Relaxed structures from a DFT study of these cases:
- the reaction CF3COOH → C2OF3* + O* + H* (in which further bonds part too) on bare Mo(110)
- CF3COOH adsorbed on bare Mo(110)

They can include metastable forms and reference structures, such as a clean host or a free molecule. Learned potentials proposed many of the starting structures, and made any amorphous part.

A slab (C2F3HMo64O2), relaxed in r2SCAN+rVV10 with the first 32 atoms held:
72
Lattice="10.8912 0 0 -3.6304 10.2683 0 0 0 25" pbc="T T F"
Mo 0.908 1.284 6
Mo 3.63 1.284 6
Mo 6.353 1.284 6
Mo 9.076 1.284 6
Mo 0 3.851 6
Mo 2.723 3.851 6
Mo 5.446 3.851 6
Mo 8.168 3.851 6
Mo -0.908 6.418 6
Mo 1.815 6.418 6
Mo 4.538 6.418 6
Mo 7.261 6.418 6
Mo -1.815 8.985 6
Mo 0.908 8.985 6
Mo 3.63 8.985 6
Mo 6.353 8.985 6
Mo 0 0 8.223
Mo 2.723 0 8.223
Mo 5.446 0 8.223
Mo 8.168 0 8.223
Mo -0.908 2.567 8.223
Mo 1.815 2.567 8.223
Mo 4.538 2.567 8.223
Mo 7.261 2.567 8.223
Mo -1.815 5.134 8.223
Mo 0.908 5.134 8.223
Mo 3.63 5.134 8.223
Mo 6.353 5.134 8.223
Mo -2.723 7.701 8.223
Mo 0 7.701 8.223
Mo 2.723 7.701 8.223
Mo 5.446 7.701 8.223
Mo 6.351 1.282 10.445
Mo 2.697 3.817 10.401
Mo 6.376 9.001 10.431
Mo 0.904 1.279 10.457
Mo 3.634 1.28 10.453
Mo 9.076 1.288 10.457
Mo -0.003 3.855 10.456
Mo 5.441 3.857 10.459
Mo 8.151 3.866 10.456
Mo -0.905 6.419 10.455
Mo 1.824 6.413 10.466
Mo 4.549 6.417 10.478
Mo 7.257 6.42 10.468
Mo -1.809 8.984 10.455
Mo 0.918 8.973 10.451
Mo 3.639 8.973 10.467
Mo 0.012 0 12.583
Mo 8.179 0.043 12.566
Mo -0.897 2.571 12.584
Mo 1.802 2.561 12.567
Mo 4.532 2.559 12.577
Mo 7.235 2.586 12.58
Mo 0.908 5.135 12.592
Mo 3.604 5.057 12.579
Mo 9.053 5.153 12.588
Mo -2.731 7.722 12.585
Mo 0.03 7.686 12.585
Mo 5.49 7.742 12.61
Mo 1.851 10.248 12.58
Mo -0.902 10.263 12.58
Mo 6.406 5.103 12.723
Mo 2.728 7.746 12.67
O 4.156 7.257 14.228
C 4.218 5.884 14.535
O 5.608 5.524 14.777
H 6.028 6.178 15.363
F 2.223 6.08 15.803
C 3.49 5.647 15.853
F 3.477 4.351 16.179
F 4.1 6.309 16.867

A slab (C2F3HMo64O2), relaxed in r2SCAN+rVV10 with the first 32 atoms held:
72
Lattice="10.8912 0 0 -3.6304 10.2683 0 0 0 25" pbc="T T F"
Mo 0.908 1.284 6
Mo 3.63 1.284 6
Mo 6.353 1.284 6
Mo 9.076 1.284 6
Mo 0 3.851 6
Mo 2.723 3.851 6
Mo 5.446 3.851 6
Mo 8.168 3.851 6
Mo -0.908 6.418 6
Mo 1.815 6.418 6
Mo 4.538 6.418 6
Mo 7.261 6.418 6
Mo -1.815 8.985 6
Mo 0.908 8.985 6
Mo 3.63 8.985 6
Mo 6.353 8.985 6
Mo 0 0 8.223
Mo 2.723 0 8.223
Mo 5.446 0 8.223
Mo 8.168 0 8.223
Mo -0.908 2.567 8.223
Mo 1.815 2.567 8.223
Mo 4.538 2.567 8.223
Mo 7.261 2.567 8.223
Mo -1.815 5.134 8.223
Mo 0.908 5.134 8.223
Mo 3.63 5.134 8.223
Mo 6.353 5.134 8.223
Mo -2.723 7.701 8.223
Mo 0 7.701 8.223
Mo 2.723 7.701 8.223
Mo 5.446 7.701 8.223
Mo 9.074 1.282 10.446
Mo 5.42 3.817 10.4
Mo -1.792 9.002 10.43
Mo 0.907 1.288 10.458
Mo 3.627 1.28 10.457
Mo 6.357 1.28 10.453
Mo -0.017 3.865 10.457
Mo 2.72 3.855 10.456
Mo 8.164 3.857 10.459
Mo -0.911 6.42 10.467
Mo 1.818 6.419 10.455
Mo 4.548 6.413 10.466
Mo 7.272 6.417 10.477
Mo 0.914 8.984 10.454
Mo 3.642 8.973 10.451
Mo 6.362 8.973 10.467
Mo 0.011 0.044 12.566
Mo 2.734 0.001 12.583
Mo 1.826 2.571 12.585
Mo 4.525 2.561 12.567
Mo 7.253 2.559 12.577
Mo 9.955 2.585 12.582
Mo 3.633 5.135 12.59
Mo 6.329 5.058 12.58
Mo 0.886 5.153 12.588
Mo -2.676 7.744 12.608
Mo -0.007 7.723 12.585
Mo 2.753 7.686 12.585
Mo 4.573 10.246 12.581
Mo 1.82 10.262 12.579
Mo -1.761 5.103 12.72
Mo 5.452 7.745 12.671
O 6.884 7.265 14.229
C 6.952 5.891 14.53
O 8.342 5.534 14.773
H -2.13 6.19 15.358
C 6.226 5.641 15.845
F 4.956 6.068 15.799
F 6.221 4.34 16.157
F 6.831 6.295 16.866

A slab (C2F3HMo64O2), relaxed in r2SCAN+rVV10 with the first 32 atoms held:
72
Lattice="10.8912 0 0 -3.6304 10.2683 0 0 0 25" pbc="T T F"
Mo 0.908 1.284 6
Mo 3.63 1.284 6
Mo 6.353 1.284 6
Mo 9.076 1.284 6
Mo 0 3.851 6
Mo 2.723 3.851 6
Mo 5.446 3.851 6
Mo 8.168 3.851 6
Mo -0.908 6.418 6
Mo 1.815 6.418 6
Mo 4.538 6.418 6
Mo 7.261 6.418 6
Mo -1.815 8.985 6
Mo 0.908 8.985 6
Mo 3.63 8.985 6
Mo 6.353 8.985 6
Mo 0 0 8.223
Mo 2.723 0 8.223
Mo 5.446 0 8.223
Mo 8.168 0 8.223
Mo -0.908 2.567 8.223
Mo 1.815 2.567 8.223
Mo 4.538 2.567 8.223
Mo 7.261 2.567 8.223
Mo -1.815 5.134 8.223
Mo 0.908 5.134 8.223
Mo 3.63 5.134 8.223
Mo 6.353 5.134 8.223
Mo -2.723 7.701 8.223
Mo 0 7.701 8.223
Mo 2.723 7.701 8.223
Mo 5.446 7.701 8.223
Mo 3.637 1.279 10.447
Mo 9.077 1.301 10.435
Mo 2.72 3.85 10.447
Mo 5.445 3.853 10.45
Mo 1.799 6.407 10.426
Mo 7.262 6.413 10.44
Mo -1.817 8.982 10.449
Mo 0.902 1.282 10.455
Mo 6.351 1.283 10.467
Mo -0.001 3.85 10.459
Mo 8.167 3.849 10.46
Mo -0.908 6.421 10.462
Mo 4.527 6.437 10.466
Mo 0.917 8.98 10.472
Mo 3.632 8.998 10.461
Mo 6.346 8.987 10.468
Mo 0.011 0.009 12.569
Mo 8.143 0.023 12.628
Mo 5.343 0.063 12.641
Mo 7.281 2.542 12.582
Mo 1.804 2.577 12.58
Mo 4.535 2.585 12.586
Mo 9.974 2.561 12.589
Mo 0.907 5.133 12.587
Mo 3.614 5.125 12.564
Mo 9.068 5.133 12.585
Mo 6.33 5.151 12.59
Mo 5.531 7.649 12.63
Mo 0.006 7.693 12.588
Mo 8.152 7.71 12.589
Mo -0.919 10.261 12.586
Mo 2.696 7.665 12.697
O 4.272 8.687 14.022
C 3.219 7.991 14.785
F 2.157 10.138 14.974
H 3.947 6.258 15.143
O 3.75 7.066 15.642
C 2.524 8.995 15.687
F 1.407 8.496 16.197
F 3.284 9.446 16.68

A slab (C2F3HMo64O2), relaxed in r2SCAN+rVV10 with the first 32 atoms held:
72
Lattice="10.8912 0 0 -3.6304 10.2683 0 0 0 25" pbc="T T F"
Mo 0.908 1.284 6
Mo 3.63 1.284 6
Mo 6.353 1.284 6
Mo 9.076 1.284 6
Mo 0 3.851 6
Mo 2.723 3.851 6
Mo 5.446 3.851 6
Mo 8.168 3.851 6
Mo -0.908 6.418 6
Mo 1.815 6.418 6
Mo 4.538 6.418 6
Mo 7.261 6.418 6
Mo -1.815 8.985 6
Mo 0.908 8.985 6
Mo 3.63 8.985 6
Mo 6.353 8.985 6
Mo 0 0 8.223
Mo 2.723 0 8.223
Mo 5.446 0 8.223
Mo 8.168 0 8.223
Mo -0.908 2.567 8.223
Mo 1.815 2.567 8.223
Mo 4.538 2.567 8.223
Mo 7.261 2.567 8.223
Mo -1.815 5.134 8.223
Mo 0.908 5.134 8.223
Mo 3.63 5.134 8.223
Mo 6.353 5.134 8.223
Mo -2.723 7.701 8.223
Mo 0 7.701 8.223
Mo 2.723 7.701 8.223
Mo 5.446 7.701 8.223
Mo -0.004 3.851 10.438
Mo 5.462 3.856 10.435
Mo 1.813 6.416 10.449
Mo -1.821 8.967 10.425
Mo 3.625 8.988 10.445
Mo 6.353 8.982 10.447
Mo 0.929 1.28 10.466
Mo 3.642 1.29 10.462
Mo 6.354 1.28 10.465
Mo 9.078 1.284 10.45
Mo 2.727 3.846 10.468
Mo 8.167 3.848 10.459
Mo -0.905 6.419 10.459
Mo 4.539 6.411 10.455
Mo 7.261 6.416 10.46
Mo 0.899 8.992 10.472
Mo 8.188 0.005 12.586
Mo -0.885 2.552 12.589
Mo 1.739 2.629 12.629
Mo 4.572 2.552 12.627
Mo 7.231 2.578 12.582
Mo -1.813 5.126 12.584
Mo 0.921 5.119 12.587
Mo 3.637 5.15 12.568
Mo 6.352 5.126 12.589
Mo -2.723 7.701 12.586
Mo -0.009 7.703 12.587
Mo 2.721 7.689 12.584
Mo 5.461 7.697 12.581
Mo 1.909 10.195 12.639
Mo 7.258 10.253 12.565
Mo -0.928 10.231 12.697
O 3.14 1.791 14.019
C 2.839 0.569 14.786
F 5.216 0.275 14.975
H 0.962 0.68 15.139
O 1.788 0.761 15.642
C 4.017 0.259 15.69
F 0.285 9.319 16.225
F 4.195 1.145 16.666

A slab (C2F3HMo64O2), relaxed in r2SCAN+rVV10 with the first 32 atoms held:
72
Lattice="10.8912 0 0 -3.6304 10.2683 0 0 0 25" pbc="T T F"
Mo 0.908 1.284 6
Mo 3.63 1.284 6
Mo 6.353 1.284 6
Mo 9.076 1.284 6
Mo 0 3.851 6
Mo 2.723 3.851 6
Mo 5.446 3.851 6
Mo 8.168 3.851 6
Mo -0.908 6.418 6
Mo 1.815 6.418 6
Mo 4.538 6.418 6
Mo 7.261 6.418 6
Mo -1.815 8.985 6
Mo 0.908 8.985 6
Mo 3.63 8.985 6
Mo 6.353 8.985 6
Mo 0 0 8.223
Mo 2.723 0 8.223
Mo 5.446 0 8.223
Mo 8.168 0 8.223
Mo -0.908 2.567 8.223
Mo 1.815 2.567 8.223
Mo 4.538 2.567 8.223
Mo 7.261 2.567 8.223
Mo -1.815 5.134 8.223
Mo 0.908 5.134 8.223
Mo 3.63 5.134 8.223
Mo 6.353 5.134 8.223
Mo -2.723 7.701 8.223
Mo 0 7.701 8.223
Mo 2.723 7.701 8.223
Mo 5.446 7.701 8.223
Mo 3.62 1.262 10.435
Mo 0.004 3.85 10.443
Mo 7.267 6.444 10.43
Mo 0.899 1.284 10.456
Mo 6.354 1.291 10.467
Mo 9.056 1.294 10.458
Mo 2.728 3.85 10.454
Mo 5.446 3.856 10.464
Mo 8.157 3.858 10.469
Mo -0.901 6.415 10.458
Mo 1.833 6.404 10.46
Mo 4.541 6.418 10.456
Mo -1.815 8.987 10.458
Mo 0.912 8.977 10.455
Mo 3.632 8.986 10.452
Mo 6.346 8.992 10.457
Mo 8.135 0.035 12.596
Mo 10.882 0.004 12.583
Mo 4.457 2.468 12.574
Mo 1.776 2.573 12.571
Mo 9.96 2.588 12.584
Mo 0.958 5.113 12.584
Mo -1.773 5.155 12.556
Mo 6.363 5.185 12.622
Mo -2.724 7.706 12.576
Mo 0.003 7.707 12.586
Mo 2.746 7.689 12.583
Mo 5.453 7.714 12.581
Mo -0.923 10.23 12.572
Mo 1.824 10.235 12.579
Mo 7.277 2.596 12.672
Mo 3.709 5.121 12.685
O 6.443 3.981 14.305
C 5.064 4.174 14.501
O 4.471 2.872 14.755
H 5.078 2.358 15.318
C 4.87 4.974 15.792
F 5.554 6.123 15.771
F 3.574 5.259 15.985
F 5.293 4.273 16.865

A slab (C2F3HMo64O2), relaxed in r2SCAN+rVV10 with the first 32 atoms held:
72
Lattice="10.8912 0 0 -3.6304 10.2683 0 0 0 25" pbc="T T F"
Mo 0.908 1.284 6
Mo 3.63 1.284 6
Mo 6.353 1.284 6
Mo 9.076 1.284 6
Mo 0 3.851 6
Mo 2.723 3.851 6
Mo 5.446 3.851 6
Mo 8.168 3.851 6
Mo -0.908 6.418 6
Mo 1.815 6.418 6
Mo 4.538 6.418 6
Mo 7.261 6.418 6
Mo -1.815 8.985 6
Mo 0.908 8.985 6
Mo 3.63 8.985 6
Mo 6.353 8.985 6
Mo 0 0 8.223
Mo 2.723 0 8.223
Mo 5.446 0 8.223
Mo 8.168 0 8.223
Mo -0.908 2.567 8.223
Mo 1.815 2.567 8.223
Mo 4.538 2.567 8.223
Mo 7.261 2.567 8.223
Mo -1.815 5.134 8.223
Mo 0.908 5.134 8.223
Mo 3.63 5.134 8.223
Mo 6.353 5.134 8.223
Mo -2.723 7.701 8.223
Mo 0 7.701 8.223
Mo 2.723 7.701 8.223
Mo 5.446 7.701 8.223
Mo 2.713 3.828 10.435
Mo -0.904 6.417 10.443
Mo 6.36 9.011 10.43
Mo 0.908 1.286 10.459
Mo 3.635 1.276 10.455
Mo 6.355 1.284 10.452
Mo 9.069 1.291 10.458
Mo -0.009 3.851 10.457
Mo 5.446 3.859 10.466
Mo 8.149 3.861 10.459
Mo 1.82 6.417 10.454
Mo 4.538 6.423 10.464
Mo 7.249 6.425 10.468
Mo -1.808 8.982 10.458
Mo 0.925 8.971 10.46
Mo 3.633 8.985 10.456
Mo -0.001 0.004 12.576
Mo 2.726 0.005 12.585
Mo 8.176 0.012 12.581
Mo 1.801 2.528 12.572
Mo 4.546 2.534 12.579
Mo 7.227 2.603 12.596
Mo 9.974 2.57 12.583
Mo 3.55 5.035 12.575
Mo 0.867 5.14 12.571
Mo 9.049 5.158 12.585
Mo -2.679 7.721 12.558
Mo 0.05 7.68 12.585
Mo 5.457 7.754 12.62
Mo 1.838 10.255 12.582
Mo 6.368 5.163 12.673
Mo 2.8 7.686 12.686
O 5.529 6.549 14.303
C 4.15 6.74 14.5
O 3.56 5.437 14.757
H 4.171 4.925 15.319
C 3.959 7.541 15.79
F 4.637 8.695 15.764
F 2.662 7.82 15.989
F 4.389 6.844 16.863

A slab (C2F3HMo64O2), relaxed in r2SCAN+rVV10 with the first 32 atoms held:
72
Lattice="10.8912 0 0 -3.6304 10.2683 0 0 0 25" pbc="T T F"
Mo 0.908 1.284 6
Mo 3.63 1.284 6
Mo 6.353 1.284 6
Mo 9.076 1.284 6
Mo 0 3.851 6
Mo 2.723 3.851 6
Mo 5.446 3.851 6
Mo 8.168 3.851 6
Mo -0.908 6.418 6
Mo 1.815 6.418 6
Mo 4.538 6.418 6
Mo 7.261 6.418 6
Mo -1.815 8.985 6
Mo 0.908 8.985 6
Mo 3.63 8.985 6
Mo 6.353 8.985 6
Mo 0 0 8.223
Mo 2.723 0 8.223
Mo 5.446 0 8.223
Mo 8.168 0 8.223
Mo -0.908 2.567 8.223
Mo 1.815 2.567 8.223
Mo 4.538 2.567 8.223
Mo 7.261 2.567 8.223
Mo -1.815 5.134 8.223
Mo 0.908 5.134 8.223
Mo 3.63 5.134 8.223
Mo 6.353 5.134 8.223
Mo -2.723 7.701 8.223
Mo 0 7.701 8.223
Mo 2.723 7.701 8.223
Mo 5.446 7.701 8.223
Mo 6.338 1.246 10.409
Mo 0.9 1.281 10.447
Mo 5.466 3.827 10.446
Mo -0.905 6.447 10.446
Mo -1.808 8.987 10.439
Mo 3.627 8.987 10.429
Mo 3.626 1.281 10.455
Mo 9.061 1.289 10.468
Mo 2.732 3.845 10.452
Mo -0.01 3.852 10.462
Mo 8.172 3.852 10.479
Mo 1.824 6.416 10.461
Mo 4.554 6.41 10.464
Mo 7.27 6.411 10.476
Mo 0.902 8.974 10.461
Mo 6.361 8.983 10.462
Mo 10.875 0.025 12.567
Mo 7.178 2.509 12.638
Mo 1.801 2.582 12.579
Mo 4.566 2.566 12.587
Mo 3.694 5.085 12.557
Mo 0.985 5.154 12.591
Mo -0.043 7.714 12.594
Mo 2.73 7.693 12.609
Mo 5.379 7.743 12.608
Mo -0.915 10.256 12.58
Mo 1.817 10.255 12.568
Mo 4.531 10.252 12.582
Mo -0.845 2.544 12.651
Mo -1.724 5.146 12.668
Mo 6.444 5.128 12.716
Mo -2.705 7.676 12.663
H 1.273 6.806 13.706
O 6.716 6.853 13.801
O 9.209 3.762 14.183
C 7.786 3.893 14.152
C 7.323 4.18 15.554
F 6.002 4.49 15.564
F 7.981 5.211 16.113
F 7.486 3.124 16.371
